Relaxed structures: Im-3m Na(100) on Fm-3m ScB12(100)

8 cells of Na(100) on 5 of ScB12(100), with [011] along [01-3]; the film is strained by −1.1% and −1.1% in the plane and +2.0% along its normal. The learned potential PET-MAD placed the film on the substrate, for up to three pairs of terminations. DFT then relaxed up to 6 Å on each side of the interface, with the rest of the substrate held and the rest of the film rigid, and the same atoms of each slab alone.

The interface (B180Na48Sc15), relaxed in r2SCAN+rVV10:
243
Lattice="5.2314 10.4628 0 -10.4628 5.2314 0 0 0 35.84" pbc="T T F"
B -0.286 1.535 7.105
B -6.767 5.518 7.108
B -1.536 5.518 7.108
B -5.518 6.767 7.105
B -0.287 6.767 7.105
B -6.767 10.749 7.108
B -1.536 10.749 7.108
B 3.696 10.749 7.108
B -5.518 11.998 7.105
B -0.286 11.998 7.105
B -5.311 3.167 7.367
B -0.079 3.167 7.367
B -8.399 5.311 7.364
B -3.168 5.311 7.364
B 2.063 5.311 7.364
B -5.311 8.398 7.367
B -0.079 8.398 7.367
B -3.168 10.542 7.364
B 2.064 10.542 7.364
B -5.311 13.63 7.367
Sc -2.551 2.552 7.479
Sc -7.783 7.783 7.479
Sc -2.551 7.783 7.479
Sc 2.68 7.783 7.479
Sc -2.551 13.014 7.479
B -4.23 4.228 8.203
B 1.001 4.228 8.203
B -4.23 9.46 8.203
B 1.001 9.46 8.203
B -4.23 14.691 8.203
B -6.137 4.305 8.319
B -0.906 4.305 8.319
B -9.536 6.141 8.313
B -4.304 6.141 8.313
B 0.927 6.141 8.313
B -6.137 9.537 8.319
B -0.906 9.537 8.319
B 4.325 9.537 8.319
B -4.304 11.372 8.313
B 0.927 11.372 8.313
B -0.81 0.813 8.593
B -6.041 6.045 8.593
B -0.81 6.045 8.593
B -6.041 11.276 8.593
B -0.81 11.276 8.593
B -6.94 3.47 9.611
B -3.477 3.478 9.556
B -1.708 3.47 9.611
B -8.701 6.94 9.609
B -3.47 6.94 9.609
B 1.762 6.94 9.609
B -8.708 8.709 9.556
B -6.94 8.702 9.611
B -3.477 8.709 9.556
B -1.708 8.702 9.611
B 1.755 8.709 9.556
B 3.523 8.702 9.611
B -3.469 12.171 9.609
B 1.762 12.171 9.609
B -3.477 13.941 9.556
B -1.68 1.68 9.764
B -6.912 6.912 9.764
B -1.68 6.912 9.764
B -6.912 12.143 9.764
B -1.68 12.143 9.764
B -4.354 2.649 10.862
B 0.877 2.649 10.862
B -0.813 2.675 10.901
B -7.881 4.354 10.863
B -2.65 4.354 10.863
Sc -5.226 5.222 10.888
Sc 0.005 5.222 10.888
B -7.909 6.044 10.901
B -2.677 6.044 10.901
B 2.554 6.044 10.901
B -6.045 7.907 10.901
B -4.354 7.881 10.862
B -0.813 7.907 10.901
B 0.877 7.881 10.862
B -7.881 9.586 10.863
B -2.65 9.586 10.863
B 2.581 9.586 10.863
Sc -5.226 10.454 10.888
Sc 0.006 10.454 10.888
B -2.677 11.275 10.901
B 2.554 11.275 10.901
B -6.045 13.138 10.901
B -4.354 13.112 10.862
B -0.813 13.138 10.901
Sc -5.226 15.685 10.888
B -1.73 1.73 12.132
B -6.961 3.502 12.132
B -3.502 3.502 12.132
B -1.73 3.502 12.132
B 1.73 3.502 12.132
B -8.733 6.961 12.132
B -6.961 6.961 12.132
B -3.502 6.961 12.132
B -1.73 6.961 12.132
B 1.73 6.961 12.132
B -6.961 8.733 12.132
B -3.502 8.733 12.132
B -1.73 8.733 12.132
B 1.73 8.733 12.132
B 3.502 8.733 12.132
B -6.961 12.193 12.132
B -3.502 12.193 12.132
B -1.73 12.193 12.132
B 1.73 12.193 12.132
B -3.502 13.965 12.132
B -4.322 4.321 13.349
B -6.103 4.379 13.314
B -0.871 4.375 13.32
B -9.611 6.095 13.312
B -6.147 6.15 13.341
B -4.373 6.102 13.315
B -0.918 6.148 13.346
B 0.857 6.099 13.321
B -6.099 9.611 13.315
B -0.872 9.606 13.315
B 0.906 9.556 13.336
B 4.366 9.609 13.315
B -4.377 11.333 13.323
B 0.861 11.337 13.32
B -6.151 11.378 13.344
B -0.911 11.376 13.329
B -0.917 0.92 13.351
B 0.911 4.319 13.357
B -4.321 9.548 13.35
B -4.317 14.78 13.355
Sc -2.636 2.63 14.414
Sc -7.862 7.869 14.389
Sc -2.617 7.86 14.445
Sc 2.597 7.87 14.433
Sc -2.619 13.078 14.435
B -0.029 1.771 14.612
B -5.22 3.461 14.582
B 0.019 3.468 14.61
B -8.701 5.211 14.601
B -3.466 5.216 14.593
B 1.766 5.205 14.605
B -7.011 5.278 14.591
B -1.781 5.267 14.598
B -5.264 7.011 14.59
B -0.04 7.017 14.585
B -5.211 8.7 14.599
B 0.029 8.7 14.579
B -3.46 10.431 14.581
B 1.769 10.428 14.58
B -7.002 10.504 14.612
B -1.776 10.513 14.577
B 3.455 10.499 14.588
B -5.289 12.237 14.592
B -0.051 12.239 14.583
B -5.209 13.923 14.591
B 4.186 9.43 15.747
B -1.03 9.454 15.729
B -4.203 11.496 15.728
B 1.015 11.48 15.735
B -6.273 4.204 15.755
B -1.041 4.216 15.784
B -9.45 6.243 15.792
B -4.202 6.277 15.774
B 1.017 6.287 15.753
B -6.241 9.452 15.784
B -0.676 0.647 16.005
B -4.569 4.569 15.976
B 0.639 4.608 16.006
B -5.9 5.898 15.98
B -0.685 5.924 15.985
B -4.553 9.806 15.996
B 0.667 9.789 15.963
B -5.895 11.145 16.014
B -0.681 11.147 15.967
B -4.577 15.014 16.005
B -6.92 6.894 16.739
B -3.233 1.967 16.801
B -1.996 3.173 16.846
B -3.594 3.548 16.791
B -8.498 7.303 16.804
B -7.27 8.484 16.805
B -1.984 8.506 16.835
B 3.218 8.458 16.819
B -3.231 12.447 16.811
B -2.036 13.701 16.843
B -1.653 1.567 16.946
B 1.626 3.666 16.896
B -1.617 6.919 16.913
B 2.016 7.224 16.868
B -3.225 7.274 16.864
B 1.618 8.836 16.91
B -1.626 12.099 16.929
B -3.658 14.011 16.948
B -3.566 8.897 16.963
B -6.84 12.109 16.984
Na -0.404 10.111 18.309
Na -4.651 10.996 18.34
Na 0.313 6.103 18.398
Na -5.277 7.612 18.434
Na 4.719 9.768 18.384
Na -5.405 3.633 18.481
Na -2.689 5.168 18.456
Na -7.946 5.393 18.453
Na 0.017 2.692 18.695
Na -7.446 10.151 18.849
Na -3.124 1.58 19.377
Na -2.304 8.079 19.517
Na 2.388 8.254 19.495
Na -2.647 12.613 19.485
Na -5.37 6.032 21.278
Na -8.959 4.859 21.437
Na -8.183 8.162 21.932
Na -2.297 4.552 21.954
Na -4.196 9.278 22.045
Na -0.077 9.902 22.028
Na -5.707 12.499 22.007
Na 0.975 6.253 22.101
Na -0.917 13.385 22.234
Na -1.585 0.81 22.282
Na -4.062 2.193 24.657
Na -0.139 3.501 24.657
Na -9.294 4.809 24.657
Na -5.37 6.117 24.657
Na -1.447 7.425 24.657
Na 2.477 8.732 24.657
Na -6.678 10.04 24.657
Na -2.755 11.348 24.657
Na -1.456 0.875 26.774
Na -6.687 3.491 26.774
Na -2.763 4.798 26.774
Na 1.16 6.106 26.774
Na -7.995 7.414 26.774
Na -4.071 8.722 26.774
Na -0.148 10.03 26.774
Na -5.379 12.646 26.774
Na -4.07 2.186 28.924
Na -0.147 3.493 28.924
Na -9.302 4.801 28.924
Na -5.378 6.109 28.924
Na -1.455 7.417 28.924
Na 2.469 8.725 28.924
Na -6.686 10.033 28.924
Na -2.762 11.341 28.924

The strained slab of Im-3m Na(100) alone (Na48), relaxed in r2SCAN+rVV10:
48
Lattice="5.2314 10.4628 0 -10.4628 5.2314 0 0 0 24" pbc="T T F"
Na -1.461 0.916 6.429
Na -6.692 3.53 6.435
Na -2.777 4.839 6.432
Na 1.16 6.136 6.434
Na -7.992 7.448 6.436
Na -4.085 8.761 6.437
Na -0.156 10.068 6.426
Na -5.383 12.681 6.437
Na -4.078 2.22 8.658
Na -0.155 3.53 8.656
Na -9.308 4.839 8.657
Na -5.384 6.144 8.669
Na -1.464 7.455 8.655
Na 2.46 8.764 8.655
Na -6.695 10.069 8.67
Na -2.767 11.374 8.657
Na -1.459 0.915 10.843
Na -6.698 3.528 10.843
Na -2.767 4.837 10.844
Na 1.151 6.147 10.844
Na -8.006 7.451 10.845
Na -4.077 8.764 10.846
Na -0.154 10.066 10.845
Na -5.385 12.689 10.842
Na -4.077 2.224 13.08
Na -0.153 3.532 13.08
Na -9.308 4.84 13.08
Na -5.385 6.148 13.08
Na -1.461 7.456 13.08
Na 2.462 8.764 13.08
Na -6.692 10.072 13.08
Na -2.769 11.379 13.08
Na -1.47 0.906 15.198
Na -6.701 3.522 15.198
Na -2.778 4.83 15.198
Na 1.146 6.137 15.198
Na -8.009 7.445 15.198
Na -4.086 8.753 15.198
Na -0.162 10.061 15.198
Na -5.393 12.677 15.198
Na -4.085 2.217 17.347
Na -0.161 3.525 17.347
Na -9.316 4.832 17.347
Na -5.393 6.14 17.347
Na -1.469 7.448 17.347
Na 2.455 8.756 17.347
Na -6.7 10.064 17.347
Na -2.777 11.372 17.347

The interface (B180Na48Sc15), relaxed in r2SCAN+rVV10:
243
Lattice="5.2314 10.4628 0 -10.4628 5.2314 0 0 0 35.84" pbc="T T F"
B -0.583 0.58 6.75
B -6.221 4.23 6.651
B -0.99 4.23 6.651
B -4.647 4.646 6.723
B 0.585 4.646 6.723
B -5.814 5.811 6.75
B -0.583 5.811 6.75
B -9.46 6.223 6.655
B -4.228 6.223 6.655
B 1.003 6.223 6.655
B -6.221 9.461 6.651
B -0.99 9.461 6.651
B 4.242 9.461 6.651
B -4.647 9.878 6.723
B 0.585 9.878 6.723
B -5.814 11.042 6.75
B -0.583 11.042 6.75
B -4.228 11.454 6.655
B 1.003 11.454 6.655
B -4.647 15.109 6.723
B -3.256 1.967 7.48
B -1.966 3.26 7.479
B -8.488 7.198 7.48
B -3.256 7.198 7.48
B 1.975 7.198 7.48
B -7.198 8.491 7.479
B -1.966 8.491 7.479
B 3.265 8.491 7.479
B -3.256 12.429 7.48
B -1.966 13.722 7.479
B -1.581 1.583 7.729
B -3.641 3.64 7.693
B 1.591 3.64 7.693
B -6.812 6.814 7.729
B -1.581 6.814 7.729
B -3.641 8.871 7.693
B 1.591 8.871 7.693
B -6.812 12.046 7.729
B -1.581 12.046 7.729
B -3.641 14.103 7.693
B -4.374 2.583 8.895
B 0.857 2.583 8.895
B -0.845 2.667 8.896
B -7.819 4.377 8.895
B -2.588 4.377 8.895
B -7.901 6.077 8.896
B -2.67 6.077 8.896
B 2.562 6.077 8.896
B -4.374 7.814 8.895
B 0.857 7.814 8.895
B -6.076 7.898 8.896
B -0.845 7.898 8.896
B -7.819 9.608 8.895
B -2.588 9.608 8.895
B 2.644 9.608 8.895
B -2.67 11.309 8.896
B 2.562 11.309 8.896
B -4.374 13.046 8.895
B -6.076 13.129 8.896
B -0.845 13.129 8.896
Sc -5.229 5.222 9.127
Sc 0.003 5.222 9.127
Sc -5.229 10.453 9.127
Sc 0.003 10.453 9.127
Sc -5.229 15.685 9.127
B -1.742 1.743 10.151
B -6.944 3.518 10.153
B -3.479 3.48 10.172
B -1.713 3.518 10.153
B -8.748 6.945 10.154
B -3.517 6.945 10.154
B 1.715 6.945 10.154
B -6.973 6.974 10.151
B -1.741 6.974 10.151
B -8.71 8.711 10.172
B -6.944 8.75 10.153
B -3.479 8.711 10.172
B -1.713 8.75 10.153
B 1.753 8.711 10.172
B 3.518 8.75 10.153
B -6.973 12.206 10.151
B -3.517 12.177 10.154
B -1.741 12.206 10.151
B 1.714 12.177 10.154
B -3.479 13.943 10.172
B -0.886 0.886 11.364
B -6.117 4.345 11.364
B -4.345 4.345 11.364
B -0.886 4.345 11.364
B 0.886 4.345 11.364
B -9.577 6.117 11.364
B -6.117 6.117 11.364
B -4.345 6.117 11.364
B -0.886 6.117 11.364
B 0.886 6.117 11.364
B -6.117 9.577 11.364
B -4.345 9.577 11.364
B -0.886 9.577 11.364
B 0.886 9.577 11.364
B 4.345 9.577 11.364
B -6.117 11.349 11.364
B -4.345 11.349 11.364
B -0.886 11.349 11.364
B 0.886 11.349 11.364
B -4.345 14.808 11.364
B -0.069 1.795 12.612
Sc -2.628 2.613 12.565
B -8.67 5.205 12.609
B -6.978 5.214 12.647
B -3.444 5.152 12.627
B 1.773 5.156 12.63
B -5.262 7.025 12.611
B -0.068 7.001 12.631
Sc -7.816 7.848 12.576
Sc -2.596 7.859 12.567
B -0.055 8.699 12.624
B -6.994 10.394 12.63
B -3.47 10.429 12.641
B -1.785 10.434 12.608
B 1.767 10.542 12.624
B 3.459 10.546 12.627
B -5.182 12.243 12.618
B 0.047 12.26 12.613
Sc -2.647 13.1 12.562
B -5.192 13.934 12.62
B -5.197 3.488 12.651
B -0.055 3.48 12.65
B -1.751 5.172 12.653
Sc 2.613 7.835 12.653
B -5.226 8.717 12.65
B 0.875 6.099 13.815
B -9.544 6.178 13.791
B -4.274 6.168 13.795
B 0.899 9.58 13.804
B 4.353 9.612 13.822
B -6.124 11.361 13.809
B -0.961 11.44 13.796
B -0.877 0.919 13.91
B -4.324 4.348 13.95
B 0.882 4.32 13.916
B -6.101 4.364 13.939
B -6.079 6.146 13.898
B -0.9 6.102 13.916
B -6.073 9.596 13.932
B -4.314 9.582 13.948
B -0.866 9.649 13.899
B -4.353 11.346 13.901
B 0.829 11.35 13.916
B -4.339 14.85 13.872
B -0.894 4.332 13.984
B 3.488 6.979 14.939
B -8.644 7.051 14.94
B -3.389 7.088 14.938
B 1.748 8.724 14.934
B -1.87 12.339 14.937
B 1.716 6.938 14.959
B 3.517 8.761 14.971
B 1.725 3.576 15.239
B -6.896 6.976 15.164
B -1.645 6.951 15.217
B -1.599 8.83 15.223
B -3.602 12.184 15.21
B -3.608 14.048 15.194
B -1.708 1.649 15.278
B -3.579 3.509 15.307
B -6.933 3.602 15.255
B -3.5 8.832 15.28
B -6.816 8.859 15.291
B 1.66 12.095 15.264
B -1.657 3.571 15.373
Sc 0.077 10.416 16.044
Sc 5.195 10.469 16.042
B -7.906 4.695 16.093
Sc -5.199 5.273 16.082
Sc 0.032 5.265 16.091
B -0.533 7.849 16.137
B -7.848 9.984 16.069
Sc -5.287 10.588 16.055
B 2.602 10.944 16.148
B -4.685 13.103 16.138
B -0.531 2.544 16.174
B -5.838 7.775 16.233
B -2.521 9.885 16.199
B -4.663 2.525 16.276
B -2.681 4.653 16.257
B 1.164 7.856 16.308
B -6.394 13.07 16.313
B 1.085 2.311 16.409
B -8.074 6.331 16.423
B -2.898 6.307 16.382
B 2.619 6.424 16.352
B -4.16 7.544 16.411
B 2.595 9.27 16.35
B -2.353 11.553 16.418
B -1.087 12.778 16.417
Na -2.426 2.442 18.148
Na -7.732 8.428 18.343
Na -7.508 3.904 18.56
Na -3.822 9.141 18.672
Na 1.1 7.334 18.836
Na -5.766 13.196 18.84
Na -2.709 5.946 18.906
Na -1.01 11.396 18.892
Na -9.817 6.006 20.216
Na 2.149 10.199 20.431
Na -0.19 4.372 20.606
Na -4.481 3.326 20.841
Na -5.74 6.854 20.771
Na -6.814 10.633 20.916
Na -1.471 8.495 21.114
Na -3.332 12.071 21.245
Na -5.879 13.83 22.763
Na -1.707 1.923 22.921
Na -7.22 4.461 22.858
Na -2.928 5.733 22.921
Na 1.087 7.05 22.873
Na -8.345 8.208 22.98
Na -0.313 11.11 23.026
Na -4.368 9.403 23.085
Na -4.356 3.127 25.326
Na -0.433 4.435 25.326
Na -9.588 5.743 25.326
Na -5.664 7.05 25.326
Na -1.741 8.358 25.326
Na 2.183 9.666 25.326
Na -6.972 10.974 25.326
Na -3.048 12.282 25.326
Na -1.749 1.808 27.444
Na -6.981 4.424 27.444
Na -3.057 5.732 27.444
Na 0.866 7.04 27.444
Na -8.289 8.348 27.444
Na -4.365 9.655 27.444
Na -0.441 10.963 27.444
Na -5.673 13.579 27.444
Na -4.364 3.119 29.593
Na -0.441 4.427 29.593
Na -9.595 5.735 29.593
Na -5.672 7.043 29.593
Na -1.748 8.351 29.593
Na 2.175 9.658 29.593
Na -6.98 10.966 29.593
Na -3.056 12.274 29.593
